Relaxed structures from a DFT study of SiH3Cl adsorbed on Si-terminated hexagonal MoSi2(10-11)

They can include metastable forms and reference structures, such as a clean host or a free molecule. Learned potentials proposed many of the starting structures, and made any amorphous part.

A slab (ClH3Mo18Si43), relaxed in rev-vdW-DF2 with the first 27 atoms held:
65
Lattice="10.3614 0 0 -1.1248 10.3002 0 0 0 25" pbc="T T F"
Si 4.466 0.665 6
Si 9.451 2.389 6.018
Si 7.545 4.098 6
Si 2.169 5.822 6.018
Si 0.262 7.532 6
Si 5.248 9.255 6.018
Si 1.502 1.751 6.596
Si 4.58 5.184 6.596
Si 7.659 8.617 6.596
Si 7.383 1.099 7.139
Mo 5.476 2.832 7.148
Si 0.1 4.532 7.139
Mo 8.555 6.265 7.148
Si 3.179 7.965 7.139
Mo 1.273 9.699 7.148
Mo 9.818 0.487 7.717
Mo 2.536 3.92 7.717
Mo 5.614 7.354 7.717
Si 3.408 1.566 8.296
Mo 8.417 3.292 8.287
Si 6.487 4.999 8.296
Mo 1.134 6.726 8.287
Si -0.796 8.433 8.296
Mo 4.213 10.159 8.287
Si 0.491 2.657 8.839
Si 3.57 6.09 8.839
Si 6.649 9.524 8.839
Si 1.392 0.373 9.374
Si 6.365 2.104 9.43
Si 4.47 3.806 9.372
Si 9.444 5.539 9.43
Si 7.549 7.24 9.374
Si 2.161 8.971 9.431
Si 8.771 1.477 10.078
Si 1.487 4.914 10.084
Si 4.565 8.35 10.086
Mo 2.342 2.558 10.479
Mo 5.421 5.992 10.479
Mo 8.501 9.422 10.477
Si 4.276 0.84 10.59
Si 7.352 4.278 10.586
Si 0.072 7.706 10.591
Mo 6.706 0.194 11.186
Mo 9.781 3.624 11.174
Mo 2.5 7.058 11.182
Mo 5.259 3.055 11.609
Mo 8.338 6.486 11.615
Mo 1.056 9.921 11.616
Si 0.313 1.28 11.837
Si 3.397 4.713 11.832
Si 6.476 8.146 11.834
Si 7.661 2.412 12.22
Si 0.376 5.836 12.232
Si 3.456 9.274 12.235
Si 8.779 0.016 12.827
Si 3.227 1.741 12.822
Si 1.489 3.454 12.829
Si 6.305 5.165 12.826
Si 4.575 6.884 12.83
Si 9.386 8.604 12.825
H 5.917 0.734 14.996
Cl 8.02 2.678 15.489
H 5.133 2.955 15.701
Si 6.14 1.885 15.914
H 6.167 1.442 17.332

A slab (ClH3Mo18Si43), relaxed in rev-vdW-DF2 with the first 27 atoms held:
65
Lattice="10.3614 0 0 -1.1248 10.3002 0 0 0 25" pbc="T T F"
Si 4.466 0.665 6
Si 9.451 2.389 6.018
Si 7.545 4.098 6
Si 2.169 5.822 6.018
Si 0.262 7.532 6
Si 5.248 9.255 6.018
Si 1.502 1.751 6.596
Si 4.58 5.184 6.596
Si 7.659 8.617 6.596
Si 7.383 1.099 7.139
Mo 5.476 2.832 7.148
Si 0.1 4.532 7.139
Mo 8.555 6.265 7.148
Si 3.179 7.965 7.139
Mo 1.273 9.699 7.148
Mo 9.818 0.487 7.717
Mo 2.536 3.92 7.717
Mo 5.614 7.354 7.717
Si 3.408 1.566 8.296
Mo 8.417 3.292 8.287
Si 6.487 4.999 8.296
Mo 1.134 6.726 8.287
Si -0.796 8.433 8.296
Mo 4.213 10.159 8.287
Si 0.491 2.657 8.839
Si 3.57 6.09 8.839
Si 6.649 9.524 8.839
Si 1.391 0.373 9.372
Si 6.365 2.106 9.43
Si 4.47 3.806 9.374
Si 9.443 5.538 9.431
Si 7.549 7.239 9.374
Si 2.162 8.971 9.43
Si 8.769 1.481 10.085
Si 1.486 4.916 10.086
Si 4.567 8.344 10.079
Mo 2.342 2.559 10.479
Mo 5.422 5.989 10.477
Mo 8.499 9.424 10.479
Si 4.273 0.844 10.586
Si 7.354 4.272 10.591
Si 0.072 7.707 10.59
Mo 6.702 0.191 11.175
Mo 9.783 3.625 11.182
Mo 2.502 7.061 11.186
Mo 5.259 3.053 11.615
Mo 8.338 6.488 11.616
Mo 1.055 9.922 11.609
Si 0.318 1.28 11.832
Si 3.397 4.713 11.834
Si 6.47 8.147 11.837
Si 7.658 2.403 12.232
Si 0.377 5.841 12.235
Si 3.456 9.279 12.221
Si 8.771 0.021 12.829
Si 3.226 1.731 12.826
Si 1.496 3.451 12.83
Si 6.307 5.17 12.825
Si 4.575 6.882 12.827
Si 9.384 8.608 12.822
H 1.659 7.598 14.978
Cl 3.785 9.508 15.503
H 0.901 9.825 15.694
Si 1.891 8.738 15.907
H 1.899 8.283 17.322

A slab (ClH3Mo18Si43), relaxed in rev-vdW-DF2 with the first 27 atoms held:
65
Lattice="10.3614 0 0 -1.1248 10.3002 0 0 0 25" pbc="T T F"
Si 4.466 0.665 6
Si 9.451 2.389 6.018
Si 7.545 4.098 6
Si 2.169 5.822 6.018
Si 0.262 7.532 6
Si 5.248 9.255 6.018
Si 1.502 1.751 6.596
Si 4.58 5.184 6.596
Si 7.659 8.617 6.596
Si 7.383 1.099 7.139
Mo 5.476 2.832 7.148
Si 0.1 4.532 7.139
Mo 8.555 6.265 7.148
Si 3.179 7.965 7.139
Mo 1.273 9.699 7.148
Mo 9.818 0.487 7.717
Mo 2.536 3.92 7.717
Mo 5.614 7.354 7.717
Si 3.408 1.566 8.296
Mo 8.417 3.292 8.287
Si 6.487 4.999 8.296
Mo 1.134 6.726 8.287
Si -0.796 8.433 8.296
Mo 4.213 10.159 8.287
Si 0.491 2.657 8.839
Si 3.57 6.09 8.839
Si 6.649 9.524 8.839
Si 1.391 0.372 9.374
Si 6.365 2.106 9.429
Si 4.47 3.807 9.373
Si 9.443 5.538 9.431
Si 7.549 7.24 9.374
Si 2.161 8.971 9.431
Si 8.77 1.48 10.082
Si 1.486 4.914 10.085
Si 4.565 8.347 10.082
Mo 2.342 2.558 10.478
Mo 5.421 5.992 10.479
Mo 8.501 9.425 10.478
Si 4.274 0.842 10.588
Si 7.353 4.275 10.589
Si 0.071 7.707 10.591
Mo 6.704 0.193 11.174
Mo 9.782 3.623 11.181
Mo 2.499 7.058 11.181
Mo 5.259 3.054 11.611
Mo 8.337 6.488 11.616
Mo 1.056 9.921 11.615
Si 0.317 1.279 11.831
Si 3.398 4.714 11.835
Si 6.473 8.149 11.835
Si 7.66 2.402 12.224
Si 0.376 5.839 12.232
Si 3.456 9.273 12.227
Si 8.771 0.017 12.829
Si 3.231 1.735 12.825
Si 1.497 3.451 12.829
Si 6.301 5.17 12.825
Si 4.573 6.891 12.83
Si 9.385 8.607 12.826
H 7.527 2.32 15.148
Cl 5.672 0.117 15.527
H 5.225 2.992 15.639
Si 6.315 2.04 15.972
H 6.65 2.079 17.42

A slab (ClH3Mo18Si43), relaxed in rev-vdW-DF2 with the first 27 atoms held:
65
Lattice="10.3614 0 0 -1.1248 10.3002 0 0 0 25" pbc="T T F"
Si 4.466 0.665 6
Si 9.451 2.389 6.018
Si 7.545 4.098 6
Si 2.169 5.822 6.018
Si 0.262 7.532 6
Si 5.248 9.255 6.018
Si 1.502 1.751 6.596
Si 4.58 5.184 6.596
Si 7.659 8.617 6.596
Si 7.383 1.099 7.139
Mo 5.476 2.832 7.148
Si 0.1 4.532 7.139
Mo 8.555 6.265 7.148
Si 3.179 7.965 7.139
Mo 1.273 9.699 7.148
Mo 9.818 0.487 7.717
Mo 2.536 3.92 7.717
Mo 5.614 7.354 7.717
Si 3.408 1.566 8.296
Mo 8.417 3.292 8.287
Si 6.487 4.999 8.296
Mo 1.134 6.726 8.287
Si -0.796 8.433 8.296
Mo 4.213 10.159 8.287
Si 0.491 2.657 8.839
Si 3.57 6.09 8.839
Si 6.649 9.524 8.839
Si 1.391 0.373 9.374
Si 6.365 2.105 9.43
Si 4.471 3.806 9.371
Si 9.443 5.538 9.431
Si 7.549 7.24 9.374
Si 2.16 8.972 9.431
Si 8.769 1.479 10.083
Si 1.485 4.915 10.085
Si 4.564 8.349 10.086
Mo 2.342 2.559 10.477
Mo 5.422 5.993 10.478
Mo 8.5 9.423 10.477
Si 4.274 0.841 10.589
Si 7.353 4.275 10.588
Si 0.071 7.707 10.591
Mo 6.704 0.194 11.184
Mo 9.781 3.622 11.181
Mo 2.499 7.06 11.181
Mo 5.258 3.056 11.609
Mo 8.337 6.487 11.616
Mo 1.055 9.922 11.616
Si 0.316 1.279 11.835
Si 3.4 4.717 11.829
Si 6.475 8.147 11.832
Si 7.658 2.409 12.231
Si 0.375 5.84 12.234
Si 3.455 9.276 12.235
Si 8.773 0.018 12.826
Si 3.231 1.737 12.826
Si 1.501 3.458 12.821
Si 6.303 5.164 12.826
Si 4.574 6.885 12.829
Si 9.383 8.607 12.826
H 9.425 4.404 15.203
H -0.135 2.09 15.365
Cl 7.356 2.414 15.641
Si 9.296 3.108 15.922
H 9.507 3.284 17.383

A slab (ClH3Mo18Si43), relaxed in rev-vdW-DF2 with the first 27 atoms held:
65
Lattice="10.3614 0 0 -1.1248 10.3002 0 0 0 25" pbc="T T F"
Si 4.466 0.665 6
Si 9.451 2.389 6.018
Si 7.545 4.098 6
Si 2.169 5.822 6.018
Si 0.262 7.532 6
Si 5.248 9.255 6.018
Si 1.502 1.751 6.596
Si 4.58 5.184 6.596
Si 7.659 8.617 6.596
Si 7.383 1.099 7.139
Mo 5.476 2.832 7.148
Si 0.1 4.532 7.139
Mo 8.555 6.265 7.148
Si 3.179 7.965 7.139
Mo 1.273 9.699 7.148
Mo 9.818 0.487 7.717
Mo 2.536 3.92 7.717
Mo 5.614 7.354 7.717
Si 3.408 1.566 8.296
Mo 8.417 3.292 8.287
Si 6.487 4.999 8.296
Mo 1.134 6.726 8.287
Si -0.796 8.433 8.296
Mo 4.213 10.159 8.287
Si 0.491 2.657 8.839
Si 3.57 6.09 8.839
Si 6.649 9.524 8.839
Si 1.392 0.373 9.374
Si 6.364 2.105 9.431
Si 4.47 3.806 9.374
Si 9.444 5.538 9.43
Si 7.549 7.239 9.371
Si 2.16 8.971 9.431
Si 8.768 1.482 10.086
Si 1.487 4.912 10.083
Si 4.564 8.349 10.085
Mo 2.342 2.557 10.477
Mo 5.421 5.992 10.477
Mo 8.501 9.426 10.478
Si 4.274 0.84 10.591
Si 7.353 4.274 10.589
Si 0.071 7.709 10.588
Mo 6.703 0.193 11.181
Mo 9.783 3.627 11.184
Mo 2.499 7.055 11.181
Mo 5.259 3.055 11.616
Mo 8.337 6.489 11.609
Mo 1.055 9.92 11.617
Si 0.317 1.28 11.832
Si 3.395 4.713 11.835
Si 6.479 8.151 11.829
Si 7.659 2.409 12.235
Si 0.375 5.842 12.231
Si 3.454 9.273 12.234
Si 8.778 0.019 12.83
Si 3.226 1.741 12.826
Si 1.49 3.451 12.826
Si 6.31 5.17 12.826
Si 4.58 6.891 12.82
Si 9.382 8.597 12.826
H 2.181 7.832 15.211
H 2.959 5.51 15.368
Cl 0.092 5.861 15.637
Si 2.038 6.536 15.926
H 2.247 6.705 17.387
